Relaxed point defects in Ba3Tl2P4 (C2/c)

Each is one defect in a periodic cell, named by the atoms that it adds and removes. Nearby atoms may have rearranged, and its site needn't be the most stable one. Unless it was free, the lattice is the bulk crystal's, which may come from another functional.

One P vacancy (Ba18P23Tl12, charge +3), loosely relaxed in r2SCAN:
53
Lattice="0 11.0334 0 -7.1136 5.5167 7.2207 14.0207 0 7.2007" pbc="T T T"
Ba -0.095 1.099 1.821
Tl 4.138 4.192 2.968
P 2.122 10.051 3.249
Ba 1.698 6.881 3.256
P 1.589 3.548 3.675
P -1.676 7.442 3.814
Tl 2.887 1.346 3.913
P 5.398 1.921 3.858
Ba 5.297 9.622 3.865
Ba -1.823 4.099 4.017
P 4.826 6.507 3.972
P -2.23 11.97 4.118
Ba 7.014 4.5 5.374
Ba -0.204 9.8 5.398
Tl 4.155 6.798 6.447
Tl 11.201 1.359 6.553
Tl -2.989 12.371 6.581
P 9.216 6.482 6.69
P -4.907 6.483 6.833
Ba -5.392 9.608 6.765
Ba 8.761 9.597 6.818
P 8.596 1.946 6.95
P 1.58 7.408 7.018
Ba 1.634 4.252 7.075
P -5.527 12.959 7.111
P 5.353 9.154 7.214
P 12.432 3.6 7.425
P -1.685 14.617 7.424
P 4.766 4.511 7.598
Ba -1.827 6.903 7.595
Ba 12.295 6.937 7.606
Ba 5.455 12.468 7.597
P -2.322 10.04 7.69
P 11.797 10.076 7.654
Tl 9.857 4.193 7.861
Tl -4.271 15.192 7.899
Tl 2.954 9.403 8.012
Ba 6.968 6.628 8.978
Ba -0.19 12.134 8.984
Tl 4.131 4.226 10.138
Tl 11.057 9.687 10.135
P 2.048 10.175 10.209
P 9.103 4.563 10.339
Ba 8.717 12.457 10.441
P 1.534 14.637 10.503
P 8.503 9.106 10.611
Ba 1.645 6.924 10.667
P 5.369 12.983 10.944
P 4.767 6.533 11.254
Ba 5.194 9.672 11.308
Tl 2.811 12.442 11.424
Tl 9.76 6.851 11.495
Ba 6.924 15.458 12.63

One P vacancy (Ba18P23Tl12, charge -3), relaxed in r2SCAN:
53
Lattice="0 11.0334 0 -7.1136 5.5167 7.2207 14.0207 0 7.2007" pbc="T T T"
Ba 0.21 1.059 1.973
Tl 4.066 4.023 3.063
Ba 1.743 6.995 3.109
P 1.465 3.757 3.415
P -1.67 7.412 3.548
P 2.162 10.226 3.642
P 5.57 1.898 3.871
Ba -1.714 4.108 3.951
P 4.809 6.465 4.044
P -2.235 11.948 4.022
Ba 5.243 9.653 4.063
Tl -4.195 6.887 4.275
Tl 2.733 12.484 4.987
Ba 7.04 4.442 5.37
Ba -0.317 9.661 5.392
Tl -2.987 12.358 6.533
Tl 11.205 1.373 6.554
Tl 4.049 6.973 6.561
Ba 1.642 4.183 6.84
P -4.81 6.446 6.767
P 9.206 6.524 6.766
Ba -5.422 9.527 6.817
Ba 8.726 9.654 6.817
P -5.64 12.715 6.827
P 1.433 7.297 7.016
P 8.598 1.927 7.063
P -1.395 14.454 7.195
P 12.413 3.6 7.348
Ba 12.35 6.913 7.365
P 5.384 9.2 7.408
Tl 2.556 9.98 7.49
Ba 5.35 12.497 7.544
P 4.76 4.581 7.627
P 11.861 10.092 7.596
P -2.34 10.003 7.742
Ba -1.824 6.805 7.841
Tl 9.861 4.193 7.88
Tl -4.18 15.045 8.076
Ba 6.961 6.615 8.96
Ba -0.159 12.059 8.979
Tl 11.073 9.7 10.028
Tl 4.111 4.202 10.151
P 2.124 10.111 10.317
P 9.128 4.559 10.35
Ba 1.686 7.004 10.351
P 8.506 9.142 10.499
Ba 8.671 12.443 10.603
P 1.516 14.636 10.566
Ba 5.187 9.656 10.986
P 5.341 12.979 10.998
P 4.796 6.51 11.268
Tl 2.732 12.371 11.45
Ba 7.022 15.504 12.669

One P vacancy (Ba18P23Tl12, charge +1), relaxed in r2SCAN:
53
Lattice="0 11.0334 0 -7.1136 5.5167 7.2207 14.0207 0 7.2007" pbc="T T T"
Ba 0.053 1.117 1.901
Tl 4.045 4.037 3.129
Ba 1.701 6.836 3.223
P 2.129 10.003 3.294
P -1.681 7.406 3.667
P 1.526 3.477 3.803
P 5.355 1.845 4.033
P 4.793 6.435 4.039
Ba 5.267 9.555 3.952
Ba -1.817 4.106 4.12
P -2.233 11.955 4.115
Tl 2.744 12.208 4.741
Ba 7.068 4.479 5.332
Ba -0.277 9.706 5.407
Tl 11.261 1.389 6.531
Tl 4.123 6.936 6.555
Tl -2.985 12.339 6.599
P 9.22 6.502 6.666
Ba -5.409 9.591 6.667
Ba 8.8 9.637 6.701
P -4.874 6.469 6.809
P 8.652 1.961 6.949
P 1.529 7.472 7.011
Ba 1.656 4.272 7.051
P -5.527 12.945 7.056
P 5.38 9.202 7.34
P 12.477 3.619 7.353
Ba 12.319 6.935 7.458
Tl 2.756 9.96 7.504
Ba 5.451 12.52 7.505
P -1.704 14.601 7.462
P 4.778 4.572 7.591
P 11.857 10.11 7.634
Tl 9.909 4.211 7.842
P -2.387 9.997 7.78
Ba -1.896 6.882 7.884
Tl -4.306 15.166 7.978
Ba 7.004 6.625 8.931
Ba -0.193 12.098 8.965
Tl 4.156 4.204 10.118
Tl 11.082 9.679 10.068
P 2.095 10.168 10.111
P 9.122 4.552 10.316
Ba 8.725 12.453 10.381
Ba 1.701 6.985 10.516
P 1.533 14.652 10.484
P 8.535 9.099 10.569
Ba 5.188 9.665 10.982
P 5.38 12.977 10.964
P 4.793 6.516 11.237
Tl 2.783 12.392 11.361
Tl 9.802 6.842 11.473
Ba 6.959 15.485 12.611

One P vacancy (Ba18P23Tl12, charge -1), relaxed in r2SCAN:
53
Lattice="0 11.0334 0 -7.1136 5.5167 7.2207 14.0207 0 7.2007" pbc="T T T"
Ba 0.061 1.065 1.887
Tl 4.096 4.056 3.071
Ba 1.759 6.939 3.227
P 1.462 3.736 3.33
P 2.216 10.099 3.284
P -1.679 7.436 3.656
P 5.535 1.889 3.858
Ba -1.761 4.137 3.955
Ba 5.285 9.621 4.01
P 4.846 6.438 4.081
P -2.203 11.979 4.071
Tl -4.214 6.865 4.31
Tl 2.776 12.423 4.751
Ba 7.071 4.401 5.381
Ba -0.195 9.745 5.378
Tl 11.172 1.366 6.538
Tl 4.082 6.965 6.586
Tl -2.94 12.336 6.554
P 9.207 6.504 6.749
Ba 8.75 9.634 6.676
Ba 1.659 4.13 6.795
P -4.861 6.457 6.82
P 1.447 7.288 6.923
Ba -5.398 9.6 7.026
P -5.505 12.951 7.012
P 8.592 1.913 7.126
P 12.413 3.595 7.364
Ba 12.307 6.924 7.442
P 5.412 9.172 7.386
P -1.654 14.582 7.385
Tl 2.611 9.977 7.509
P 4.741 4.559 7.611
P 11.823 10.083 7.628
Ba 5.343 12.463 7.551
P -2.285 10.028 7.723
Ba -1.83 6.877 7.804
Tl 9.86 4.187 7.9
Tl -4.25 15.165 7.984
Ba 6.973 6.637 8.965
Ba -0.135 12.069 9.01
Tl 4.114 4.164 10.126
Tl 11.047 9.696 10.079
Ba 1.696 6.993 10.252
P 2.116 10.09 10.277
P 9.118 4.556 10.372
P 1.52 14.604 10.508
Ba 8.693 12.429 10.56
P 8.525 9.112 10.7
P 5.365 12.955 11.01
Ba 5.17 9.625 11.052
P 4.746 6.482 11.251
Tl 2.753 12.342 11.432
Ba 6.945 15.509 12.636

One P vacancy (Ba18P23Tl12, charge +2, atomic moments summing to 0.4 μB), loosely relaxed in r2SCAN:
53
Lattice="0 11.0334 0 -7.1136 5.5167 7.2207 14.0207 0 7.2007" pbc="T T T"
Ba -0.052 1.101 1.853
Tl 4.117 4.147 3.043
Ba 1.703 6.856 3.329
P 2.118 10.022 3.283
P 1.567 3.503 3.738
P -1.683 7.422 3.788
P 5.401 1.892 3.915
Ba 5.3 9.585 3.934
P 4.822 6.482 4.05
Ba -1.833 4.088 4.07
P -2.251 11.959 4.126
Tl 2.864 12.32 4.163
Ba 7.052 4.487 5.366
Ba -0.236 9.785 5.428
Tl 11.225 1.367 6.538
Tl 4.13 6.903 6.562
Tl -2.997 12.359 6.603
P 9.229 6.491 6.689
Ba -5.409 9.607 6.715
Ba 8.787 9.615 6.702
P -4.906 6.473 6.832
P 8.621 1.951 6.948
P 1.535 7.418 7.004
Ba 1.654 4.245 7.063
P -5.525 12.96 7.156
P 5.367 9.184 7.328
P 12.454 3.602 7.387
Ba 5.432 12.49 7.549
P -1.691 14.608 7.45
P 4.772 4.55 7.608
Ba 12.306 6.928 7.569
Tl 2.759 9.835 7.619
Ba -1.847 6.892 7.688
P -2.361 10.022 7.739
P 11.819 10.083 7.652
Tl 9.882 4.194 7.85
Tl -4.272 15.189 7.948
Ba 7 6.625 8.965
Ba -0.186 12.105 8.988
Tl 4.154 4.193 10.138
Tl 11.066 9.671 10.111
P 2.08 10.157 10.175
P 9.114 4.548 10.335
Ba 8.72 12.437 10.356
Ba 1.708 6.975 10.494
P 1.535 14.634 10.491
P 8.518 9.095 10.608
P 5.379 12.962 10.952
Ba 5.187 9.656 11.107
P 4.786 6.499 11.256
Tl 2.793 12.394 11.39
Tl 9.768 6.839 11.496
Ba 6.94 15.441 12.628

One Ba vacancy (Ba17P24Tl12, charge -2), relaxed in r2SCAN:
53
Lattice="0 11.0334 0 -7.1136 5.5167 7.2207 14.0207 0 7.2007" pbc="T T T"
Ba -0.061 1.077 1.732
Tl 4.192 4.216 2.907
Tl -2.883 9.705 2.935
P 1.591 3.579 3.091
P 2.104 10.051 3.133
Ba 1.725 6.864 3.555
P 5.414 1.912 3.722
P -1.623 7.439 3.816
P -2.244 12.034 4.036
Ba -1.634 4.078 4.141
P 4.879 6.489 4.064
Ba 5.183 9.648 4.084
Tl 2.772 1.419 4.185
Tl -4.179 6.854 4.297
Ba 7.036 4.395 5.375
Ba -0.052 10.025 5.415
Tl 11.104 1.337 6.466
Tl 4.076 6.73 6.599
Tl -2.958 12.383 6.572
P 2.139 12.095 6.685
P 9.201 6.44 6.815
P -4.936 6.475 6.752
P 1.561 7.505 6.931
Ba -5.357 9.622 6.957
Ba 8.672 9.629 6.951
P -5.559 12.915 7.027
P 8.569 1.902 7.107
P 12.402 3.576 7.29
P -1.79 14.652 7.423
Ba -1.793 6.892 7.546
P 5.387 9.111 7.45
Ba 5.149 12.5 7.507
Ba 12.308 6.877 7.619
P 11.798 10.035 7.615
P -2.196 10.099 7.649
P 4.934 4.567 7.727
Tl 2.774 9.754 7.724
Tl 9.86 4.127 7.93
Tl -4.321 15.174 7.888
Ba 0.026 12.41 8.915
Ba 7.02 6.603 9.051
Tl 3.986 4.12 10.103
Ba 1.643 6.861 10.193
P 2.048 10.075 10.277
P 9.236 4.514 10.441
Ba 8.66 12.444 10.513
P 8.579 9.123 10.649
P 1.488 14.63 10.888
P 5.309 12.923 10.977
Ba 5.164 9.613 11.069
P 4.701 6.462 11.22
Tl 2.759 12.324 11.546
Ba 6.878 15.437 12.588

One Tl vacancy (Ba18P24Tl11, charge -3), relaxed in r2SCAN:
53
Lattice="0 11.0334 0 -7.1136 5.5167 7.2207 14.0207 0 7.2007" pbc="T T T"
Ba 0.091 1.132 1.808
Tl 4.033 3.968 3.04
Ba 1.817 6.96 3.043
P 1.957 10.001 2.962
P 1.382 3.856 3.083
P 5.661 1.986 3.621
P -1.628 7.451 3.711
Ba -1.748 4.145 3.791
P -2.19 11.993 3.986
P 4.83 6.484 4.076
Tl -4.178 6.863 4.259
Ba 4.521 10.199 4.541
Ba 6.921 4.336 5.392
Ba 0.02 9.961 5.377
Ba 1.787 3.913 6.332
Tl 4.134 6.899 6.546
Tl -2.853 12.327 6.49
Tl 11.105 1.331 6.55
P 2.3 11.861 6.664
P -4.806 6.474 6.755
P 9.18 6.471 6.819
P -5.469 12.901 6.83
Ba 8.624 9.619 6.907
P 1.551 7.405 7.01
Ba -5.295 9.62 6.975
P 8.533 1.879 7.134
P -1.582 14.616 7.156
P 12.366 3.593 7.362
Ba 12.317 6.929 7.484
Ba -1.712 6.898 7.613
P 5.354 9.105 7.64
P 11.776 10.052 7.599
P 4.704 4.533 7.69
P -2.19 10.104 7.739
Ba 5.203 12.465 7.849
Tl 9.792 4.147 7.883
Tl -4.147 15.148 7.863
Tl 2.69 9.699 7.996
Ba 6.94 6.556 9.017
Ba -0.042 12.29 9.051
Tl 11.14 9.69 10.108
Tl 4.059 4.175 10.22
Ba 1.638 6.862 10.31
P 9.108 4.529 10.374
P 2.122 10.038 10.513
P 8.548 9.103 10.61
Ba 8.713 12.412 10.613
P 1.543 14.626 10.8
P 5.365 12.951 11.136
Ba 5.224 9.592 11.198
P 4.77 6.491 11.29
Tl 2.759 12.368 11.561
Ba 6.978 15.509 12.68

One Tl vacancy (Ba18P24Tl11, charge -2, atomic moments summing to 0.5 μB), relaxed in r2SCAN:
53
Lattice="0 11.0334 0 -7.1136 5.5167 7.2207 14.0207 0 7.2007" pbc="T T T"
Ba 0.046 1.16 1.814
P 1.996 10 3.022
P 1.401 3.875 3.109
Tl 4.053 3.983 3.056
Ba 1.751 6.949 3.087
P 5.644 1.964 3.64
P -1.628 7.457 3.705
Ba -1.769 4.15 3.829
P -2.198 11.997 4.011
P 4.811 6.494 4.064
Tl -4.182 6.877 4.278
Ba 4.673 10.071 4.526
Ba 6.939 4.339 5.376
Ba -0.053 9.924 5.417
Ba 1.787 3.936 6.376
Tl 11.105 1.337 6.546
Tl 4.147 6.874 6.549
P 2.312 11.814 6.53
Tl -2.857 12.333 6.516
P -4.822 6.493 6.78
P 9.165 6.461 6.795
Ba 8.651 9.618 6.902
P -5.464 12.946 6.907
P 1.552 7.387 6.988
Ba -5.299 9.628 6.962
P 8.538 1.891 7.14
P -1.589 14.619 7.191
P 12.371 3.594 7.357
Ba 12.288 6.925 7.469
Ba -1.716 6.905 7.638
P 5.363 9.091 7.63
P 11.802 10.068 7.618
P 4.718 4.518 7.684
P -2.208 10.102 7.753
Ba 5.212 12.454 7.808
Tl 9.801 4.154 7.891
Tl 2.697 9.68 7.928
Tl -4.142 15.175 7.855
Ba 6.946 6.554 9.02
Ba -0.055 12.272 9.045
Tl 11.128 9.7 10.109
Tl 4.063 4.178 10.217
Ba 1.643 6.868 10.301
P 9.12 4.549 10.386
P 2.113 10.068 10.437
P 8.549 9.111 10.625
Ba 8.705 12.431 10.6
P 1.536 14.623 10.767
P 5.367 12.951 11.125
Ba 5.211 9.591 11.18
P 4.766 6.491 11.289
Tl 2.758 12.375 11.54
Ba 6.969 15.515 12.672

One interstitial P atom (Ba18P25Tl12, charge +1), loosely relaxed in r2SCAN:
55
Lattice="0 11.0334 0 -7.1136 5.5167 7.2207 14.0207 0 7.2007" pbc="T T T"
Ba 0.004 1.004 1.797
P 0.152 4.359 1.758
Tl 4.041 4.12 2.999
Ba 1.653 6.927 3.028
Tl -2.895 9.744 2.977
P 2.158 10.018 3.141
P 1.274 3.553 3.544
P 5.374 1.91 3.865
P -1.691 7.537 3.904
Ba 5.291 9.556 3.888
P 4.703 6.448 4.047
P -2.25 12.043 4.109
Ba -1.928 4.184 4.316
Tl 2.847 12.236 4.286
Ba 7.014 4.502 5.411
Ba -0.07 9.95 5.446
Ba -5.186 9.721 6.355
Tl 11.147 1.191 6.498
Tl 4.034 6.903 6.532
P -4.904 6.55 6.725
Tl -2.88 12.442 6.652
P 9.324 6.445 6.762
P 2.093 12.068 6.758
P 8.657 1.935 6.946
Ba 8.71 9.539 6.907
P -5.458 13.058 6.909
Ba 1.605 4.195 7.063
P 1.495 7.486 7.116
P 5.339 9.15 7.387
Ba 5.229 12.495 7.407
P 12.684 3.572 7.469
P 4.736 4.593 7.632
Ba -1.822 6.998 7.632
P -1.663 14.677 7.59
P 11.842 10.032 7.669
P -2.313 10.101 7.745
Ba 12.373 6.917 7.778
Tl -4.267 15.275 7.83
Tl 9.974 4.135 7.871
Tl 2.764 9.732 7.869
Ba 6.946 6.57 8.93
Ba -0.062 12.113 9.062
Tl 4.107 4.211 10.143
P 9.114 4.579 10.308
P 8.525 9.127 10.36
P 2.103 10.102 10.37
Ba 8.695 12.511 10.358
Ba 1.665 6.968 10.56
P 1.536 14.657 10.64
Ba 5.251 9.704 10.894
P 5.382 12.991 10.891
P 4.812 6.559 11.263
Tl 9.747 6.896 11.376
Tl 2.849 12.399 11.481
Ba 6.917 15.452 12.597

One interstitial P atom (Ba18P25Tl12, charge +3), loosely relaxed in r2SCAN:
55
Lattice="0 11.0334 0 -7.1136 5.5167 7.2207 14.0207 0 7.2007" pbc="T T T"
Ba -0.012 0.952 1.795
P 0.007 4.399 1.813
Tl 4.241 4.183 2.948
Tl -2.878 9.733 2.969
Ba 1.619 6.936 3.096
P 2.172 10.017 3.146
P 1.267 3.55 3.3
P 5.313 1.953 3.822
P -1.679 7.517 3.876
Ba 5.321 9.547 3.901
P 4.686 6.462 4.051
P -2.252 12.031 4.106
Tl 2.854 12.205 4.293
Ba -2.015 4.137 4.4
Ba 7.002 4.532 5.397
Ba -0.063 9.949 5.432
Ba -5.129 9.671 6.416
Tl 11.138 1.169 6.495
Tl 4.051 6.89 6.56
P -4.889 6.517 6.719
P 2.096 12.085 6.744
Tl -2.874 12.429 6.661
P 9.324 6.446 6.75
Ba 8.685 9.53 6.887
P -5.441 13.019 6.94
P 8.677 1.948 6.962
Ba 1.643 4.191 7.105
P 1.515 7.485 7.08
P 5.343 9.16 7.358
Ba 5.218 12.505 7.456
P 12.714 3.562 7.584
Ba -1.814 6.981 7.619
P 11.819 10.023 7.645
P -1.659 14.661 7.61
P 4.772 4.598 7.659
Ba 12.382 6.937 7.701
P -2.271 10.091 7.716
Tl -4.266 15.244 7.848
Tl 9.732 4.169 7.867
Tl 2.769 9.728 7.85
Ba 6.932 6.631 8.957
Ba -0.046 12.152 9.046
Tl 4.113 4.219 10.163
P 9.148 4.572 10.317
P 2.095 10.105 10.35
P 8.548 9.138 10.403
Ba 8.696 12.491 10.378
Ba 1.684 6.978 10.516
P 1.544 14.674 10.649
Ba 5.236 9.704 10.871
P 5.364 12.995 10.933
P 4.815 6.577 11.28
Tl 9.763 6.907 11.373
Tl 2.828 12.397 11.443
Ba 6.939 15.458 12.602

One interstitial P atom (Ba18P25Tl12, charge -1), loosely relaxed in r2SCAN:
55
Lattice="0 11.0334 0 -7.1136 5.5167 7.2207 14.0207 0 7.2007" pbc="T T T"
Ba -0.081 1.192 1.745
P 0.364 4.185 2.187
Tl -2.877 9.723 2.945
Ba 1.785 6.902 2.99
Tl 4.191 4.181 3.09
P 2.123 10.023 3.132
P 5.402 1.871 3.843
P 1.651 3.742 3.88
P -1.688 7.52 3.898
Ba 5.272 9.594 3.911
P 4.915 6.513 4.083
P -2.241 12.029 4.106
Tl 2.782 12.304 4.223
Ba -1.901 4.167 4.376
Ba 7.076 4.44 5.426
Ba -0.073 9.908 5.425
Tl 11.149 1.213 6.411
Tl 4.04 6.863 6.508
Ba -5.37 9.651 6.517
Tl -2.906 12.388 6.633
P -4.916 6.493 6.705
P 2.097 11.989 6.74
P 9.294 6.45 6.778
P 12.354 3.485 6.922
Ba 8.743 9.534 6.908
P -5.492 13.006 6.882
P 8.583 1.835 6.956
P 1.496 7.434 7.122
Ba 1.612 4.147 7.164
P 5.342 9.097 7.374
Ba 5.227 12.429 7.368
P 4.749 4.525 7.551
P 11.855 9.987 7.641
P -1.692 14.636 7.624
Ba -1.855 6.979 7.655
P -2.361 10.069 7.744
Tl 9.935 4.07 7.779
Tl -4.317 15.236 7.841
Ba 12.401 6.719 7.861
Tl 2.769 9.695 7.868
Ba 6.937 6.536 8.915
Ba -0.056 12.065 9.033
Tl 4.105 4.126 10.062
P 9.155 4.541 10.275
P 8.529 9.108 10.407
P 2.086 10.044 10.369
Ba 8.695 12.466 10.357
Ba 1.642 6.905 10.584
P 1.533 14.599 10.625
P 5.372 12.914 10.832
Ba 5.213 9.623 10.905
P 4.769 6.411 11.163
Tl 9.75 6.875 11.363
Tl 2.843 12.346 11.505
Ba 6.886 15.4 12.575

One interstitial P atom (Ba18P25Tl12, charge -3), loosely relaxed in r2SCAN:
55
Lattice="0 11.0334 0 -7.1136 5.5167 7.2207 14.0207 0 7.2007" pbc="T T T"
Ba -0.037 1.069 1.799
P 0.658 4.432 2.082
Tl 3.927 4.267 2.835
P 2.202 10.062 3.114
Ba 1.809 6.942 3.397
P 5.398 1.907 3.672
P -1.778 7.512 3.924
Ba 5.311 9.671 3.945
P 0.934 3.265 3.966
P -2.443 12.029 3.955
Ba -2.025 4.159 4.108
P 4.99 6.589 4.064
Tl 2.87 12.4 4.211
Ba -0.068 10.054 5.271
Ba 6.986 4.384 5.367
Tl 4.11 6.898 6.472
Ba -5.064 9.807 6.456
Tl -2.808 12.488 6.546
Tl 11.229 1.503 6.58
P -4.945 6.562 6.735
P 2.093 11.993 6.719
P 8.32 1.724 6.827
P 9.351 6.395 6.756
Ba 8.711 9.56 6.823
P 1.51 7.45 6.959
P -5.423 13.06 7.041
Ba 1.586 4.138 7.069
P 5.334 9.14 7.395
P 4.715 4.534 7.519
Ba -1.807 7.061 7.536
Ba 5.161 12.415 7.489
P -1.649 14.745 7.471
P 11.727 10.052 7.63
P -2.067 10.207 7.57
Tl 10.034 4.034 7.8
Ba 12.455 6.978 7.881
Tl 2.743 9.688 7.854
Tl -4.23 15.286 7.859
P 13.011 3.826 7.969
Ba 6.869 6.597 8.861
Ba -0.034 12.116 9.036
Tl 4.139 4.177 10.058
Tl 11.022 9.692 10.126
Ba 8.591 12.465 10.114
P 8.947 4.563 10.242
P 8.395 9.108 10.425
P 2.142 10.034 10.379
P 1.554 14.62 10.589
Ba 1.644 6.899 10.655
P 5.379 12.918 10.879
P 4.789 6.434 11.22
Ba 5.199 9.59 11.303
Tl 9.619 6.858 11.388
Tl 2.824 12.376 11.479
Ba 6.885 15.41 12.631

One interstitial P atom (Ba18P25Tl12, charge +2, atomic moments summing to 0.5 μB), relaxed in r2SCAN:
55
Lattice="0 11.0334 0 -7.1136 5.5167 7.2207 14.0207 0 7.2007" pbc="T T T"
Ba -0.003 0.983 1.798
P 0.014 4.386 1.795
Tl 4.126 4.16 2.951
Tl -2.881 9.744 2.977
Ba 1.629 6.927 3.058
P 2.16 10.014 3.147
P 1.288 3.56 3.367
P 5.323 1.943 3.838
P -1.681 7.53 3.878
Ba 5.312 9.545 3.901
P 4.689 6.453 4.047
P -2.238 12.046 4.105
Tl 2.846 12.208 4.297
Ba -1.982 4.157 4.374
Ba 7 4.516 5.401
Ba -0.068 9.953 5.44
Ba -5.168 9.681 6.428
Tl 11.144 1.18 6.49
Tl 4.043 6.896 6.546
P -4.885 6.524 6.718
Tl -2.876 12.426 6.653
P 9.323 6.445 6.754
P 2.098 12.075 6.757
Ba 8.692 9.539 6.896
P -5.447 13.036 6.924
P 8.674 1.947 6.959
Ba 1.631 4.181 7.086
P 1.506 7.48 7.097
P 5.344 9.156 7.374
Ba 5.228 12.502 7.443
P 12.694 3.564 7.495
P 4.758 4.597 7.649
Ba -1.821 6.996 7.638
P -1.658 14.664 7.61
Ba 12.377 6.929 7.73
P 11.829 10.028 7.652
P -2.288 10.094 7.719
Tl -4.262 15.253 7.844
Tl 9.849 4.155 7.864
Tl 2.768 9.726 7.863
Ba 6.947 6.604 8.952
Ba -0.064 12.127 9.05
Tl 4.114 4.216 10.158
P 9.14 4.577 10.306
P 8.542 9.14 10.401
P 2.103 10.103 10.363
Ba 8.709 12.507 10.375
Ba 1.677 6.974 10.542
P 1.543 14.666 10.642
Ba 5.248 9.7 10.895
P 5.374 12.992 10.919
P 4.815 6.569 11.269
Tl 9.764 6.903 11.368
Tl 2.84 12.398 11.46
Ba 6.939 15.46 12.592

One interstitial P atom (Ba18P25Tl12, charge -2, atomic moments summing to 0.5 μB), loosely relaxed in r2SCAN:
55
Lattice="0 11.0334 0 -7.1136 5.5167 7.2207 14.0207 0 7.2007" pbc="T T T"
Ba -0.055 1.182 1.773
P 0.39 4.185 2.214
Ba 1.761 6.909 3.034
Tl -2.883 9.708 2.959
Tl 4.183 4.169 3.076
P 2.118 10.013 3.218
P 5.422 1.861 3.844
P 1.642 3.742 3.879
P -1.631 7.51 3.897
Ba 5.269 9.592 3.922
P 4.893 6.514 4.08
P -2.228 12.039 4.104
Tl 2.772 12.318 4.24
Ba -1.915 4.171 4.378
Ba 7.056 4.444 5.431
Ba -0.094 9.908 5.439
Tl 11.16 1.216 6.396
Tl 4.041 6.854 6.514
Ba -5.38 9.611 6.482
Tl -2.926 12.383 6.626
P -4.897 6.443 6.713
P 9.29 6.457 6.77
P 2.114 11.984 6.767
P 8.565 1.824 6.894
P 12.347 3.496 6.865
Ba 8.746 9.554 6.9
P -5.508 12.979 6.917
P 1.495 7.417 7.125
Ba 1.615 4.127 7.172
P 5.34 9.093 7.372
Ba 5.248 12.427 7.384
P 4.755 4.521 7.564
P 11.866 9.999 7.639
P -1.687 14.623 7.636
Tl 9.939 4.054 7.75
Ba -1.877 6.974 7.659
P -2.375 10.065 7.737
Ba 12.398 6.715 7.885
Tl 2.768 9.682 7.884
Tl -4.342 15.215 7.902
Ba 6.978 6.543 8.934
Ba -0.073 12.069 9.034
Tl 4.102 4.133 10.071
P 9.197 4.531 10.234
P 8.459 9.253 10.325
Ba 8.709 12.493 10.289
P 2.081 10.043 10.384
Ba 1.646 6.897 10.592
P 1.528 14.6 10.625
P 5.366 12.926 10.832
Ba 5.23 9.638 10.87
P 4.784 6.415 11.146
Tl 9.723 6.93 11.331
Tl 2.847 12.351 11.509
Ba 6.927 15.389 12.564

One interstitial P atom (Ba18P25Tl12, charge -4, atomic moments summing to 0.5 μB), relaxed in r2SCAN:
55
Lattice="0 11.0334 0 -7.1136 5.5167 7.2207 14.0207 0 7.2007" pbc="T T T"
Ba -0.101 1.093 1.793
P 0.621 4.481 2.097
Tl 3.937 4.286 2.886
P 2.2 10.071 3.126
Ba 1.862 6.951 3.401
P 5.4 1.904 3.657
P 0.896 3.285 3.939
P -1.806 7.531 4.001
Ba 5.351 9.71 3.985
P -2.49 12.049 3.963
Ba -2.03 4.184 4.123
P 5.076 6.625 4.092
Tl 2.85 1.394 4.172
Ba -0.087 10.068 5.267
Ba 7.049 4.344 5.383
Tl 4.126 6.9 6.475
Ba -5.072 9.833 6.479
Tl 11.137 1.447 6.564
Tl -2.812 12.502 6.563
P 8.227 1.521 6.682
P 9.419 6.405 6.74
Ba 8.696 9.489 6.749
P 2.1 11.99 6.7
P -4.953 6.595 6.804
P 1.507 7.439 6.939
Ba 1.6 4.133 7.034
P -5.421 13.077 7.093
P 5.323 9.117 7.413
Ba 5.187 12.388 7.447
P 4.734 4.524 7.476
P -1.648 14.763 7.483
Ba -1.811 7.091 7.554
P -2.069 10.224 7.592
P 11.715 10.006 7.66
Tl 10.027 4.01 7.806
Tl 2.737 9.677 7.85
P 13.058 3.865 7.919
Tl -4.237 15.306 7.873
Ba 12.48 6.978 7.98
Ba 6.903 6.594 8.885
Ba -0.02 12.122 9.031
Ba 8.585 12.492 9.949
Tl 4.171 4.173 10.014
Tl 10.995 9.687 10.148
P 8.971 4.603 10.299
P 2.157 10.027 10.373
P 8.365 9.132 10.465
P 1.584 14.606 10.52
Ba 1.635 6.872 10.637
P 5.405 12.902 10.819
P 4.79 6.412 11.193
Tl 9.571 6.879 11.448
Ba 5.187 9.578 11.426
Tl 2.855 12.381 11.459
Ba 6.868 15.388 12.631

One interstitial Ba atom (Ba19P24Tl12, charge +2), loosely relaxed in r2SCAN:
55
Lattice="0 11.0334 0 -7.1136 5.5167 7.2207 14.0207 0 7.2007" pbc="T T T"
Ba 0.013 1.303 1.802
Ba -0.019 8.379 1.809
Tl 4.196 4.196 2.998
Tl -2.977 9.73 3.074
P 2.142 9.996 3.122
P 1.623 3.611 3.477
P 5.402 1.888 3.798
Ba -1.73 4.185 3.943
Ba 5.298 9.607 3.872
P -2.167 12.05 4.029
Ba 1.931 6.734 4.095
P 4.974 6.474 4.193
P -1.656 7.506 4.203
Tl -4.244 6.883 4.332
Tl 2.853 12.371 4.276
Ba 7.05 4.361 5.423
Ba -0.043 10.072 5.533
Tl 11.203 1.352 6.526
Tl -2.846 12.414 6.505
P 9.146 6.475 6.63
Ba 12.19 6.721 6.647
Tl 4.272 6.824 6.734
P -5.457 13.002 6.668
P -4.921 6.507 6.816
P 2.199 11.998 6.774
Ba 8.752 9.604 6.875
Ba -5.363 9.686 6.907
P 8.662 1.897 7.018
Ba 1.705 4.054 7.152
P 1.641 7.391 7.161
P 12.436 3.612 7.337
P 5.44 9.12 7.435
Ba 5.325 12.429 7.378
P -1.623 14.649 7.41
Ba -1.787 6.985 7.577
P 4.864 4.508 7.723
P 11.863 10.008 7.704
P -2.317 10.116 7.698
Tl 9.889 4.202 7.841
Tl 2.85 9.698 7.836
Tl -4.147 15.223 7.78
Ba 7.095 6.564 8.99
Ba -0.135 12.079 9.018
Tl 4.089 4.179 10.176
P 9.232 4.585 10.346
P 2.044 10.007 10.285
Ba 8.712 12.495 10.443
Ba 1.631 6.899 10.594
P 1.502 14.628 10.576
P 8.537 9.124 10.657
Ba 5.225 9.563 10.848
P 5.288 12.89 10.814
P 4.757 6.473 11.253
Tl 2.666 12.321 11.28
Ba 6.977 4.564 12.526
